Relaxed structures from a DFT study of these cases:
- the reaction In* + F* + H(Me2amd)(g) → In(Me2amd)* + HF(g) (Me2amd = N,N'-dimethylacetamidinate) at a top In atom (originally bonded to 6 F) on InF3(01-12)
- the reaction In(Me2amd)* + 2 F* → In vacancy + InF2(Me2amd)(g) (Me2amd = N,N'-dimethylacetamidinate) at a top In atom (originally bonded to 6 F) on InF3(01-12)
- the reaction In* + 3 F* → In vacancy + InF3(g) at a top In atom (originally bonded to 6 F) on InF3(01-12)
- the reaction In* + 3 F* + H(Me2amd)(g) → In vacancy + InF2(Me2amd)(g) + HF(g) (Me2amd = N,N'-dimethylacetamidinate) at a top In atom (originally bonded to 6 F) on InF3(01-12)
- the vacancy left by removing a top In atom (originally bonded to 6 F) and 3 F on InF3(01-12)
- the etch reaction InF3(s) + H(Me2amd)(g) → InF2(Me2amd)(g) + HF(g) (Me2amd = N,N'-dimethylacetamidinate) of bulk InF3 (R-3c)
- a top In atom (originally bonded to 6 F) carrying 1 Me2amd (the surface has 1 F fewer; Me2amd = N,N'-dimethylacetamidinate) on InF3(01-12)

They can include metastable forms and reference structures, such as a clean host or a free molecule. Learned potentials proposed many of the starting structures, and made any amorphous part.

A slab (C4F71H9In24N2), relaxed in r2SCAN+rVV10 with the first 24 atoms held:
110
Lattice="11.4597 0 0 5.7299 10.2496 0 0 0 30" pbc="T T F"
F 4.925 1.24 6.003
F 10.655 1.24 6.003
F 7.801 6.435 6
F 13.531 6.436 6
F 10.554 8.828 6.565
F 16.284 8.828 6.565
F 7.689 9.105 6.56
F 13.419 9.105 6.56
F 5.389 3.709 6.727
F 11.118 3.709 6.727
F 2.524 3.971 6.723
F 8.254 3.971 6.723
In 0.406 0.037 7.272
In 6.136 0.037 7.272
F 1.966 1.437 7.312
F 7.696 1.437 7.312
In 3.796 2.465 7.317
In 9.526 2.465 7.317
In 6.662 5.218 7.319
In 12.392 5.218 7.319
F 4.825 6.239 7.313
F 10.555 6.239 7.314
In 9 7.645 7.278
In 14.73 7.645 7.277
F 4.717 0.984 8.478
F 10.472 1.009 8.487
F 7.559 6.719 8.463
F 13.278 6.727 8.459
F 9.626 8.353 9.14
F 15.362 8.38 9.117
F 6.772 9.6 9.14
F 12.488 9.567 9.116
F 3.721 3.341 9.197
F 9.442 3.341 9.198
F 6.614 4.314 9.191
F 12.354 4.295 9.183
F 5.845 6.776 10.524
F 11.577 6.755 10.537
F 3.002 0.873 10.607
F 8.74 0.863 10.598
F 8.782 5.924 10.641
F 14.521 5.901 10.583
F 5.965 1.762 10.666
F 11.68 1.75 10.759
In 4.102 2.555 11.095
In 9.812 2.561 11.102
In 6.934 5.112 11.103
In 12.682 5.091 11.09
In 9.807 7.648 11.112
In 15.511 7.647 11.074
In 6.95 10.228 11.137
In 12.664 10.234 11.085
F 13.643 8.45 11.448
F 5.098 4.292 11.59
F 10.825 4.301 11.567
F 7.975 8.488 11.574
F 16.606 9.331 11.573
F 10.863 9.364 11.6
F 2.33 3.444 11.687
F 8.042 3.46 11.674
F 7.139 0.716 13.029
F 4.313 1.802 13.035
F 7.222 5.91 13.019
F 13.026 5.867 13.003
F 4.371 6.785 12.957
F 10.163 6.903 13.035
F 1.442 0.625 13.117
F 9.925 1.853 13.077
F 14.884 9.186 13.637
F 12.03 3.453 13.712
F 6.363 3.483 13.756
F 9.178 9.221 13.989
F 12.126 8.634 14.578
F 6.062 8.751 14.629
F 3.402 3.952 14.825
In 13.009 4.903 14.844
In 4.303 7.686 14.814
In 13.502 10.167 14.834
In 4.918 2.499 14.892
In 10.563 2.592 14.913
In 7.204 5.027 14.897
F 9.061 4.035 14.958
In 10.22 7.705 14.951
In 7.634 10.135 15.012
F 11.425 6.102 15.462
F 5.613 6.249 15.533
F 14.227 6.442 15.518
F 8.454 6.575 15.468
F 6.16 0.98 15.628
F 11.75 1.067 15.632
F 3.336 1.372 15.62
F 8.975 1.422 15.62
F 14.698 8.965 16.144
F 6.091 3.735 16.199
F 11.885 3.686 16.194
H 12.192 8.106 16.932
N 10.166 8.629 16.879
N 7.922 9.235 16.939
H 5.839 9.213 17.088
C 9.082 9.008 17.548
C 11.447 8.559 17.582
C 6.701 9.295 17.747
H 11.806 9.557 17.858
H 6.595 10.243 18.285
H 11.393 7.945 18.485
H 6.654 8.47 18.46
C 9.193 9.178 19.04
H 10.064 9.791 19.272
H 9.342 8.213 19.529
H 8.316 9.654 19.464

A slab (C4F71H9In24N2), relaxed in r2SCAN+rVV10 with the first 24 atoms held:
110
Lattice="11.4597 0 0 5.7299 10.2496 0 0 0 30" pbc="T T F"
F 4.925 1.24 6.003
F 10.655 1.24 6.003
F 7.801 6.435 6
F 13.531 6.436 6
F 10.554 8.828 6.565
F 16.284 8.828 6.565
F 7.689 9.105 6.56
F 13.419 9.105 6.56
F 5.389 3.709 6.727
F 11.118 3.709 6.727
F 2.524 3.971 6.723
F 8.254 3.971 6.723
In 0.406 0.037 7.272
In 6.136 0.037 7.272
F 1.966 1.437 7.312
F 7.696 1.437 7.312
In 3.796 2.465 7.317
In 9.526 2.465 7.317
In 6.662 5.218 7.319
In 12.392 5.218 7.319
F 4.825 6.239 7.313
F 10.555 6.239 7.314
In 9 7.645 7.278
In 14.73 7.645 7.277
F 4.718 0.983 8.478
F 10.472 1.009 8.488
F 7.56 6.717 8.464
F 13.279 6.727 8.459
F 9.626 8.353 9.14
F 15.362 8.379 9.117
F 6.772 9.6 9.14
F 12.488 9.566 9.115
F 3.72 3.338 9.198
F 9.441 3.342 9.198
F 6.614 4.311 9.19
F 12.354 4.296 9.183
F 5.844 6.774 10.523
F 11.576 6.755 10.536
F 3.003 0.871 10.606
F 8.739 0.863 10.597
F 8.781 5.923 10.643
F 14.521 5.9 10.585
F 5.962 1.761 10.668
F 11.68 1.749 10.759
In 4.1 2.553 11.098
In 9.812 2.561 11.101
In 6.933 5.11 11.1
In 12.681 5.092 11.092
In 9.807 7.648 11.113
In 15.511 7.646 11.075
In 6.95 10.228 11.138
In 12.663 10.233 11.083
F 13.642 8.449 11.445
F 5.098 4.29 11.59
F 10.824 4.301 11.566
F 7.974 8.486 11.573
F 16.605 9.331 11.571
F 10.863 9.363 11.602
F 2.329 3.444 11.688
F 8.041 3.459 11.674
F 7.136 0.717 13.027
F 4.306 1.802 13.041
F 7.216 5.906 13.018
F 13.026 5.87 13.005
F 4.37 6.783 12.958
F 10.168 6.901 13.035
F 1.453 0.631 13.114
F 9.927 1.853 13.076
F 14.879 9.184 13.631
F 12.031 3.463 13.711
F 6.357 3.475 13.76
F 9.185 9.221 13.982
F 12.123 8.643 14.589
F 6.058 8.761 14.589
F 3.394 3.94 14.84
In 13.01 4.91 14.848
In 4.31 7.691 14.813
In 13.507 10.174 14.83
In 4.914 2.491 14.901
In 10.566 2.596 14.909
In 7.199 5.022 14.894
In 10.222 7.707 14.949
F 9.056 4.03 14.954
In 7.639 10.131 15.008
F 11.435 6.115 15.474
F 5.626 6.265 15.542
F 14.24 6.44 15.516
F 8.457 6.566 15.461
F 6.168 0.982 15.632
F 11.762 1.076 15.622
F 3.34 1.353 15.632
F 8.986 1.42 15.622
F 14.703 8.969 16.14
F 6.083 3.738 16.202
F 11.879 3.694 16.194
H 12.182 8.327 16.922
N 10.109 8.594 16.894
N 7.857 9.166 16.913
H 5.784 9.44 17.02
C 8.981 8.853 17.549
C 11.372 8.497 17.629
C 6.599 9.113 17.659
H 6.381 8.093 17.991
H 11.591 9.42 18.172
H 11.388 7.655 18.327
H 6.599 9.772 18.532
C 8.942 8.777 19.052
H 8.237 8.001 19.357
H 9.908 8.549 19.485
H 8.581 9.718 19.47

A slab (C4F71H9In24N2), relaxed in r2SCAN+rVV10 with the first 24 atoms held:
110
Lattice="11.4597 0 0 5.7299 10.2496 0 0 0 30" pbc="T T F"
F 4.925 1.24 6.003
F 10.655 1.24 6.003
F 7.801 6.435 6
F 13.531 6.436 6
F 10.554 8.828 6.565
F 16.284 8.828 6.565
F 7.689 9.105 6.56
F 13.419 9.105 6.56
F 5.389 3.709 6.727
F 11.118 3.709 6.727
F 2.524 3.971 6.723
F 8.254 3.971 6.723
In 0.406 0.037 7.272
In 6.136 0.037 7.272
F 1.966 1.437 7.312
F 7.696 1.437 7.312
In 3.796 2.465 7.317
In 9.526 2.465 7.317
In 6.662 5.218 7.319
In 12.392 5.218 7.319
F 4.825 6.239 7.313
F 10.555 6.239 7.314
In 9 7.645 7.278
In 14.73 7.645 7.277
F 4.71 0.993 8.481
F 10.477 1.012 8.486
F 7.592 6.689 8.478
F 13.287 6.721 8.459
F 9.613 8.382 9.125
F 15.368 8.363 9.122
F 6.764 9.59 9.145
F 12.498 9.579 9.112
F 9.425 3.326 9.212
F 3.75 3.415 9.155
F 6.58 4.336 9.214
F 12.364 4.281 9.176
F 2.966 0.895 10.532
F 11.561 6.725 10.463
F 8.766 0.847 10.607
F 5.984 1.778 10.603
F 14.535 5.882 10.582
F 5.837 6.746 10.587
F 11.672 1.744 10.78
F 8.751 5.942 10.754
In 4.103 2.549 10.999
In 6.949 0.01 11.085
In 9.808 2.562 11.129
In 12.682 5.087 11.084
In 15.493 7.646 11.088
In 9.832 7.673 11.079
In 6.948 10.223 11.149
In 6.918 5.077 11.152
F 13.617 8.452 11.44
F 10.848 9.432 11.523
F 2.346 3.432 11.644
F 10.82 4.306 11.564
F 8.022 8.518 11.631
F 16.604 9.323 11.561
F 8.003 3.397 11.696
F 5.142 4.17 11.738
F 4.356 1.74 12.914
F 7.103 0.78 13.032
F 13.035 5.869 12.984
F 4.285 6.794 12.97
F 10.365 7.087 12.984
F 1.499 0.583 13.127
F 9.921 1.832 13.094
F 7.048 5.637 13.139
F 14.865 9.235 13.635
F 12.062 3.451 13.698
F 9.416 9.585 14.112
F 6.013 8.72 14.474
F 12.27 8.675 14.628
F 9.2 4.208 14.707
In 7.813 0.038 14.841
In 4.655 2.276 14.829
F 3.343 3.894 14.812
In 12.975 4.935 14.841
In 15.713 7.702 14.826
In 10.558 2.653 14.909
F 6.223 3.553 14.905
F 8.389 7.124 14.879
In 10.342 7.881 14.908
In 7.574 10.01 15.031
In 7.405 5.311 15.154
F 11.393 6.153 15.411
F 11.67 1.023 15.543
F 14.195 6.447 15.542
F 6.044 0.938 15.61
F 8.895 1.595 15.644
F 5.541 6.286 15.59
F 3.092 1.384 15.755
F 14.719 9.055 16.14
F 11.882 3.712 16.193
N 10.031 8.496 16.929
N 7.759 9.029 16.922
H 5.697 9.391 17.007
F 7.769 5.228 17.082
H 12.109 8.403 17.122
C 8.839 8.546 17.528
H 6.18 7.798 17.627
C 6.458 8.856 17.572
C 11.226 8.234 17.738
H 11.279 7.2 18.093
H 11.287 8.911 18.592
H 6.445 9.272 18.581
H 7.988 7.164 18.876
C 8.672 8.015 18.924
H 9.606 7.668 19.348
H 8.237 8.762 19.588

A slab (C4F71H9In24N2), relaxed in r2SCAN+rVV10 with the first 24 atoms held:
110
Lattice="11.4597 0 0 5.7299 10.2496 0 0 0 30" pbc="T T F"
F 4.925 1.24 6.003
F 10.655 1.24 6.003
F 7.801 6.435 6
F 13.531 6.436 6
F 10.554 8.828 6.565
F 16.284 8.828 6.565
F 7.689 9.105 6.56
F 13.419 9.105 6.56
F 5.389 3.709 6.727
F 11.118 3.709 6.727
F 2.524 3.971 6.723
F 8.254 3.971 6.723
In 0.406 0.037 7.272
In 6.136 0.037 7.272
F 1.966 1.437 7.312
F 7.696 1.437 7.312
In 3.796 2.465 7.317
In 9.526 2.465 7.317
In 6.662 5.218 7.319
In 12.392 5.218 7.319
F 4.825 6.239 7.313
F 10.555 6.239 7.314
In 9 7.645 7.278
In 14.73 7.645 7.277
F 4.709 0.991 8.48
F 10.477 1.012 8.486
F 7.595 6.687 8.479
F 13.286 6.721 8.459
F 9.611 8.384 9.125
F 15.369 8.361 9.122
F 6.763 9.59 9.146
F 12.497 9.58 9.112
F 9.424 3.326 9.211
F 3.746 3.411 9.157
F 6.579 4.335 9.213
F 12.364 4.28 9.175
F 2.965 0.89 10.537
F 11.556 6.722 10.458
F 8.763 0.846 10.605
F 5.98 1.776 10.605
F 14.532 5.881 10.582
F 5.836 6.748 10.588
F 11.671 1.742 10.78
F 8.747 5.944 10.763
In 4.098 2.546 11.003
In 6.947 0.01 11.086
In 9.806 2.56 11.128
In 12.678 5.087 11.084
In 15.491 7.644 11.089
In 9.831 7.674 11.078
In 6.913 5.075 11.151
In 6.945 10.22 11.151
F 13.613 8.449 11.434
F 10.846 9.434 11.523
F 2.341 3.429 11.645
F 10.816 4.307 11.559
F 8.021 8.518 11.635
F 16.599 9.323 11.562
F 7.999 3.394 11.693
F 5.133 4.173 11.729
F 4.364 1.752 12.924
F 7.101 0.774 13.036
F 13.036 5.87 12.982
F 4.285 6.791 12.971
F 10.376 7.093 12.98
F 1.504 0.584 13.126
F 9.918 1.828 13.091
F 7.025 5.618 13.143
F 14.849 9.225 13.634
F 12.051 3.458 13.694
F 9.42 9.595 14.12
F 6.001 8.733 14.461
F 9.189 4.207 14.694
F 12.264 8.671 14.655
In 7.809 0.034 14.846
In 4.65 2.277 14.843
F 3.331 3.889 14.815
In 12.968 4.937 14.84
F 8.373 7.138 14.837
In 15.71 7.701 14.827
In 10.551 2.656 14.905
In 10.332 7.88 14.906
F 6.206 3.567 14.954
In 7.57 10.006 15.03
In 7.405 5.321 15.157
F 11.381 6.148 15.404
F 11.672 1.032 15.534
F 14.193 6.446 15.542
F 6.042 0.938 15.614
F 8.892 1.595 15.643
F 5.548 6.304 15.607
F 3.09 1.376 15.769
F 14.721 9.058 16.142
F 11.874 3.715 16.191
N 9.992 8.465 16.929
N 7.725 9.015 16.92
H 5.676 9.448 16.983
F 7.823 5.262 17.074
H 12.063 8.322 17.17
C 8.794 8.509 17.52
C 6.416 8.912 17.575
H 6.098 7.869 17.668
C 11.16 8.152 17.757
H 11.181 7.107 18.084
H 11.211 8.797 18.636
H 6.416 9.377 18.563
C 8.682 7.976 18.923
H 9.258 7.057 19.011
H 7.659 7.757 19.199
H 9.086 8.701 19.635
